Relaxed structures: Fm-3m NaF(100) on Fd-3m Si(111)

8 cells of NaF(100) on 7 of Si(111), with [01-1] along [1-21]; the film is strained by +4.5% and +3.5% in the plane and −1.3% along its normal. The learned potential PET-MAD placed the film on the substrate, for up to three pairs of terminations. DFT then relaxed up to 6 Å on each side of the interface, with the rest of the substrate held and the rest of the film rigid, and the same atoms of each slab alone.

The interface (64 F, 7 H, 64 Na and 112 Si atoms), relaxed in r2SCAN+rVV10:
247
Lattice="0 6.6516 0 -13.441 -3.3258 0 0 0 57.6" pbc="T T F"
H -13.43 -3.32 7.255
H -11.509 0.006 7.255
H -7.669 0.006 7.255
H -3.829 0.006 7.255
H -9.589 3.332 7.255
H -5.749 3.332 7.255
H -1.909 3.332 7.255
Si -13.432 -3.322 8.749
Si -11.512 0.004 8.749
Si -7.672 0.004 8.749
Si -3.832 0.004 8.749
Si -9.592 3.33 8.749
Si -5.752 3.33 8.749
Si -1.911 3.33 8.749
Si -11.513 -2.215 9.505
Si -13.433 1.111 9.505
Si -9.593 1.111 9.505
Si -5.753 1.111 9.505
Si -1.913 1.111 9.505
Si -7.673 4.437 9.505
Si -3.833 4.437 9.505
Si -11.512 -2.214 11.854
Si -13.432 1.112 11.854
Si -9.591 1.112 11.854
Si -5.751 1.112 11.854
Si -1.911 1.112 11.854
Si -7.671 4.438 11.854
Si -3.831 4.438 11.854
Si -13.431 -1.106 12.634
Si -9.591 -1.106 12.634
Si -5.751 -1.106 12.634
Si -11.511 2.22 12.634
Si -7.671 2.22 12.634
Si -3.831 2.22 12.634
Si -1.911 5.546 12.634
Si -9.601 -1.109 14.98
Si -5.76 -1.109 14.98
Si -11.521 2.217 14.98
Si -7.681 2.217 14.98
Si -3.84 2.217 14.98
Si 0 2.217 14.98
Si -1.92 5.543 14.98
Si -11.521 0 15.764
Si -7.681 0 15.764
Si -3.84 0 15.764
Si 0 0 15.764
Si -9.601 3.326 15.764
Si -5.76 3.326 15.764
Si -1.92 3.326 15.764
Si -11.521 0 18.116
Si -7.681 0 18.116
Si -3.84 0 18.116
Si 0 0 18.116
Si -9.601 3.326 18.116
Si -5.76 3.326 18.116
Si -1.92 3.326 18.116
Si -11.521 -2.217 18.9
Si -9.601 1.109 18.9
Si -5.76 1.109 18.9
Si -1.92 1.109 18.9
Si -7.681 4.434 18.9
Si -3.84 4.434 18.9
Si 0 4.434 18.9
Si -11.521 -2.217 21.252
Si -9.601 1.109 21.252
Si -5.76 1.109 21.252
Si -1.92 1.109 21.252
Si -7.681 4.434 21.252
Si -3.84 4.434 21.252
Si 0 4.434 21.252
Si -9.601 -1.109 22.036
Si -5.76 -1.109 22.036
Si -11.521 2.217 22.036
Si -7.681 2.217 22.036
Si -3.84 2.217 22.036
Si 0 2.217 22.036
Si -1.92 5.543 22.036
Si -9.601 -1.109 24.387
Si -5.76 -1.109 24.387
Si -11.521 2.217 24.387
Si -7.681 2.217 24.387
Si -3.84 2.217 24.387
Si 0 2.217 24.387
Si -1.92 5.543 24.387
Si -11.521 0 25.171
Si -7.681 0 25.171
Si -3.84 0 25.171
Si 0 0 25.171
Si -9.601 3.326 25.171
Si -5.76 3.326 25.171
Si -1.92 3.326 25.171
Si -13.436 -3.315 27.531
Si -11.515 0.014 27.544
Si -7.685 0.007 27.531
Si -3.841 0.003 27.517
Si -9.608 3.338 27.544
Si -5.759 3.336 27.513
Si -1.921 3.336 27.513
Si -11.525 -2.201 28.341
Si -9.596 1.123 28.342
Si -5.758 1.122 28.296
Si -1.924 1.122 28.296
Si -7.676 4.441 28.296
Si -3.84 4.436 28.287
Si -0.005 4.444 28.294
Si -7.654 4.525 30.644
Si -3.84 4.53 30.62
Si -0.026 4.526 30.643
Si -11.475 -2.212 30.737
Si -5.756 1.026 30.659
Si -1.924 1.026 30.659
Si -9.646 1.111 30.738
Si -7.658 2.272 31.308
Si -3.841 2.276 31.268
Si -0.023 2.273 31.308
Si -9.565 -1.098 31.529
Si -11.555 2.229 31.524
Si -5.741 -1.156 31.608
Si -1.939 5.497 31.608
F -7.518 2.32 33.039
F -3.841 2.302 33.015
F -0.165 2.321 33.039
Na -5.646 1.053 33.833
Na -2.038 1.053 33.833
Na -11.994 -2.078 34.254
Na -9.133 1.247 34.251
Na -9.05 -1.714 34.443
Na -12.078 1.611 34.441
Na -5.575 5.082 34.479
Na -2.113 5.082 34.478
F -10.776 -0.215 34.717
F -7.34 -0.189 34.696
F -3.843 -0.147 34.674
F -10.352 3.11 34.717
F -0.346 6.462 34.696
F -5.517 4.697 36.717
F -2.171 4.697 36.717
F -8.829 -1.878 36.832
Na -7.243 -0.145 36.841
Na -3.844 -0.106 36.817
F -12.3 1.448 36.832
F -5.54 1.542 36.807
F -2.148 1.542 36.807
Na -0.445 6.507 36.841
F -12.254 -1.843 36.86
Na -10.58 -0.192 36.859
F -8.875 1.483 36.86
Na -10.549 3.133 36.859
Na -7.25 3.096 36.893
Na -3.844 3.085 36.877
Na -0.438 3.096 36.893
Na -12.234 -1.854 39.102
Na -8.884 -1.846 39.091
F -10.563 -0.188 39.112
F -7.182 -0.19 39.095
F -3.844 -0.191 39.066
Na -12.245 1.48 39.091
Na -8.895 1.472 39.103
Na -5.533 1.479 39.092
Na -2.155 1.479 39.092
F -10.567 3.138 39.112
F -7.196 3.141 39.113
F -3.844 3.143 39.098
F -0.492 3.141 39.113
Na -5.528 4.799 39.066
Na -2.161 4.799 39.066
F -0.506 6.461 39.095
F -12.245 -1.848 41.355
F -8.885 -1.848 41.355
Na -10.565 -0.185 41.355
Na -7.205 -0.185 41.355
Na -3.844 -0.185 41.355
F -12.245 1.478 41.355
F -8.885 1.477 41.355
F -5.524 1.478 41.355
F -2.164 1.477 41.355
Na -10.565 3.14 41.355
Na -7.205 3.14 41.355
Na -3.844 3.14 41.355
Na -0.484 3.14 41.355
F -5.524 4.803 41.355
F -2.164 4.803 41.355
Na -0.484 6.466 41.355
Na -12.245 -1.848 43.599
Na -8.885 -1.848 43.599
F -10.565 -0.185 43.599
F -7.205 -0.185 43.599
F -3.844 -0.185 43.599
Na -12.245 1.478 43.599
Na -8.885 1.477 43.599
Na -5.524 1.478 43.599
Na -2.164 1.477 43.599
F -10.565 3.14 43.599
F -7.205 3.14 43.599
F -3.844 3.14 43.599
F -0.484 3.14 43.599
Na -5.524 4.803 43.599
Na -2.164 4.803 43.599
F -0.484 6.466 43.599
F -12.245 -1.848 45.844
F -8.885 -1.848 45.844
Na -10.565 -0.185 45.844
Na -7.205 -0.185 45.844
Na -3.844 -0.185 45.844
F -12.245 1.478 45.844
F -8.885 1.477 45.844
F -5.524 1.478 45.844
F -2.164 1.477 45.844
Na -10.565 3.14 45.844
Na -7.205 3.14 45.844
Na -3.844 3.14 45.844
Na -0.484 3.14 45.844
F -5.524 4.803 45.844
F -2.164 4.803 45.844
Na -0.484 6.466 45.844
Na -12.238 -1.845 48.108
Na -8.878 -1.845 48.108
F -10.559 -0.183 48.105
F -7.199 -0.183 48.105
F -3.839 -0.183 48.105
Na -12.238 1.481 48.108
Na -8.878 1.481 48.108
Na -5.518 1.481 48.108
Na -2.158 1.481 48.108
F -10.559 3.143 48.105
F -7.199 3.143 48.105
F -3.839 3.143 48.105
F -0.478 3.143 48.105
Na -5.518 4.807 48.108
Na -2.158 4.807 48.108
F -0.478 6.469 48.105
F -12.243 -1.85 50.386
F -8.883 -1.85 50.386
Na -10.565 -0.188 50.355
Na -7.204 -0.188 50.355
Na -3.844 -0.188 50.355
F -12.243 1.476 50.386
F -8.883 1.476 50.386
F -5.522 1.476 50.386
F -2.162 1.475 50.386
Na -10.565 3.138 50.355
Na -7.204 3.138 50.355
Na -3.844 3.138 50.355
Na -0.484 3.138 50.355
F -5.522 4.801 50.386
F -2.162 4.801 50.386
Na -0.484 6.464 50.355

The strained slab of Fm-3m NaF(100) alone (64 F and 64 Na atoms), relaxed in r2SCAN+rVV10:
128
Lattice="0 6.6516 0 -13.441 -3.3258 0 0 0 30.24" pbc="T T F"
Na -12.252 -1.837 7.234
Na -8.892 -1.835 7.236
F -10.569 -0.172 7.203
F -7.208 -0.172 7.204
F -3.848 -0.172 7.204
Na -12.248 1.488 7.235
Na -8.888 1.49 7.236
Na -5.529 1.492 7.235
Na -2.169 1.49 7.236
F -10.568 3.154 7.205
F -7.208 3.154 7.204
F -3.849 3.153 7.205
F -0.488 3.153 7.203
Na -5.532 4.816 7.235
Na -2.172 4.816 7.233
F -0.488 6.479 7.204
F -12.247 -1.831 9.485
F -8.886 -1.832 9.486
Na -10.571 -0.173 9.481
Na -7.208 -0.173 9.483
Na -3.851 -0.173 9.482
F -12.247 1.495 9.487
F -8.887 1.492 9.485
F -5.528 1.494 9.486
F -2.167 1.493 9.487
Na -10.569 3.153 9.483
Na -7.21 3.153 9.483
Na -3.849 3.153 9.482
Na -0.49 3.154 9.482
F -5.527 4.82 9.485
F -2.168 4.819 9.486
Na -0.488 6.48 9.482
Na -12.248 -1.833 11.745
Na -8.888 -1.831 11.747
F -10.565 -0.167 11.746
F -7.206 -0.163 11.746
F -3.848 -0.165 11.746
Na -12.246 1.492 11.747
Na -8.887 1.493 11.744
Na -5.529 1.499 11.746
Na -2.168 1.495 11.746
F -10.566 3.159 11.746
F -7.205 3.161 11.746
F -3.843 3.161 11.746
F -0.483 3.16 11.745
Na -5.523 4.825 11.743
Na -2.165 4.823 11.745
F -0.485 6.487 11.747
F -12.245 -1.828 14.007
F -8.885 -1.828 14.007
Na -10.565 -0.165 14.007
Na -7.205 -0.165 14.007
Na -3.844 -0.165 14.007
F -12.245 1.498 14.007
F -8.885 1.498 14.007
F -5.524 1.498 14.007
F -2.164 1.498 14.007
Na -10.565 3.16 14.007
Na -7.205 3.16 14.007
Na -3.844 3.16 14.007
Na -0.484 3.16 14.007
F -5.524 4.823 14.007
F -2.164 4.823 14.007
Na -0.484 6.486 14.007
Na -12.245 -1.828 16.251
Na -8.885 -1.828 16.251
F -10.565 -0.165 16.251
F -7.205 -0.165 16.251
F -3.844 -0.165 16.251
Na -12.245 1.498 16.251
Na -8.885 1.498 16.251
Na -5.524 1.498 16.251
Na -2.164 1.498 16.251
F -10.565 3.16 16.251
F -7.205 3.16 16.251
F -3.844 3.16 16.251
F -0.484 3.16 16.251
Na -5.524 4.823 16.251
Na -2.164 4.823 16.251
F -0.484 6.486 16.251
F -12.245 -1.828 18.495
F -8.885 -1.828 18.495
Na -10.565 -0.165 18.495
Na -7.205 -0.165 18.495
Na -3.844 -0.165 18.495
F -12.245 1.498 18.495
F -8.885 1.498 18.495
F -5.524 1.498 18.495
F -2.164 1.498 18.495
Na -10.565 3.16 18.495
Na -7.205 3.16 18.495
Na -3.844 3.16 18.495
Na -0.484 3.16 18.495
F -5.524 4.823 18.495
F -2.164 4.823 18.495
Na -0.484 6.486 18.495
Na -12.238 -1.825 20.76
Na -8.878 -1.825 20.76
F -10.559 -0.163 20.757
F -7.199 -0.163 20.757
F -3.839 -0.162 20.757
Na -12.238 1.501 20.76
Na -8.878 1.501 20.76
Na -5.518 1.501 20.76
Na -2.158 1.501 20.76
F -10.559 3.163 20.757
F -7.199 3.163 20.757
F -3.839 3.163 20.757
F -0.478 3.163 20.757
Na -5.518 4.827 20.76
Na -2.158 4.827 20.76
F -0.478 6.489 20.757
F -12.243 -1.83 23.037
F -8.883 -1.83 23.037
Na -10.565 -0.168 23.007
Na -7.204 -0.168 23.007
Na -3.844 -0.168 23.007
F -12.243 1.496 23.037
F -8.883 1.496 23.037
F -5.522 1.496 23.037
F -2.162 1.496 23.037
Na -10.565 3.158 23.007
Na -7.204 3.158 23.007
Na -3.844 3.158 23.007
Na -0.484 3.158 23.007
F -5.522 4.821 23.037
F -2.162 4.821 23.037
Na -0.484 6.484 23.007
